Relaxed surfaces of Se7Ta24In (P4mm)

Miller indices refer to the conventional cell with roughly a = 6.7 Å, c = 13.2 Å. A slab's termination, or an adsorbate's site, needn't be the most stable one. Unless it was free, the lattice is the bulk crystal's, which may come from another functional.

A (001) slab (1 In, 7 Se and 24 Ta atoms), relaxed in RPBE with the first 16 atoms held:
32
Lattice="6.782 0 0 0 6.782 0 0 0 26.1535" pbc="T T F"
In 0 0 6.192
Se 3.391 0 6.833
Se 0 3.391 6.833
Se 3.391 3.391 6.755
Ta 1.697 1.697 8.062
Ta 5.085 1.697 8.062
Ta 1.697 5.085 8.062
Ta 5.085 5.085 8.062
Ta 0 0 9.62
Ta 3.391 3.391 9.65
Ta 3.391 0 9.693
Ta 0 3.391 9.693
Ta 1.693 1.693 11.271
Ta 5.089 1.693 11.271
Ta 1.693 5.089 11.271
Ta 5.089 5.089 11.271
Ta 0 0 12.947
Ta 3.391 0 12.951
Ta 0 3.391 12.951
Ta 3.391 3.391 12.957
Ta 1.696 1.696 14.545
Ta 5.086 1.696 14.545
Ta 1.696 5.086 14.545
Ta 5.086 5.086 14.545
Ta 0 0 16.177
Ta 3.391 0 16.179
Ta 0 3.391 16.179
Ta 3.391 3.391 16.182
Se 1.694 1.694 17.451
Se 5.088 1.694 17.451
Se 1.694 5.088 17.451
Se 5.088 5.088 17.451

A (001) slab with H added as an adsorbate (1 H, 1 In, 7 Se and 24 Ta atoms), relaxed in RPBE with the first 16 atoms held:
33
Lattice="6.782 0 0 0 6.782 0 0 0 26.1535" pbc="T T F"
Se 1.694 1.694 6.202
Se 5.088 1.694 6.202
Se 1.694 5.088 6.202
Se 5.088 5.088 6.202
Ta 0 0 7.476
Ta 3.391 0 7.475
Ta 0 3.391 7.475
Ta 3.391 3.391 7.472
Ta 1.696 1.696 9.108
Ta 5.086 1.696 9.108
Ta 1.696 5.086 9.108
Ta 5.086 5.086 9.108
Ta 0 0 10.707
Ta 3.391 0 10.703
Ta 0 3.391 10.703
Ta 3.391 3.391 10.697
Ta 1.69 1.69 12.379
Ta 5.092 1.69 12.38
Ta 1.69 5.092 12.379
Ta 5.092 5.092 12.379
Ta 0 -0.001 14.047
Ta 3.391 0 13.962
Ta -0.001 3.39 13.962
Ta 3.39 3.391 13.967
Ta 1.721 1.721 15.572
Ta 5.06 1.72 15.572
Ta 1.72 5.061 15.573
Ta 5.061 5.061 15.573
Se 0 3.389 16.836
Se 3.389 6.781 16.836
Se 3.391 3.392 16.893
In 0 0 17.294
H 6.781 0.002 19.031

A (001) slab (1 In, 7 Se and 24 Ta atoms), relaxed in RPBE with the first 16 atoms held:
32
Lattice="6.782 0 0 0 6.782 0 0 0 26.1535" pbc="T T F"
Se 1.694 1.694 6.202
Se 5.088 1.694 6.202
Se 1.694 5.088 6.202
Se 5.088 5.088 6.202
Ta 0 0 7.476
Ta 3.391 0 7.475
Ta 0 3.391 7.475
Ta 3.391 3.391 7.472
Ta 1.696 1.696 9.108
Ta 5.086 1.696 9.108
Ta 1.696 5.086 9.108
Ta 5.086 5.086 9.108
Ta 0 0 10.707
Ta 3.391 0 10.703
Ta 0 3.391 10.703
Ta 3.391 3.391 10.697
Ta 1.694 1.694 12.378
Ta 5.088 1.694 12.378
Ta 1.694 5.088 12.378
Ta 5.088 5.088 12.378
Ta 0 0 14.038
Ta 3.391 0 13.958
Ta 0 3.391 13.958
Ta 3.391 3.391 13.997
Ta 1.699 1.699 15.584
Ta 5.083 1.699 15.584
Ta 1.7 5.083 15.583
Ta 5.083 5.083 15.583
Se 3.391 0.001 16.819
Se 0 3.391 16.819
Se 3.391 3.391 16.897
In 0 0 17.489
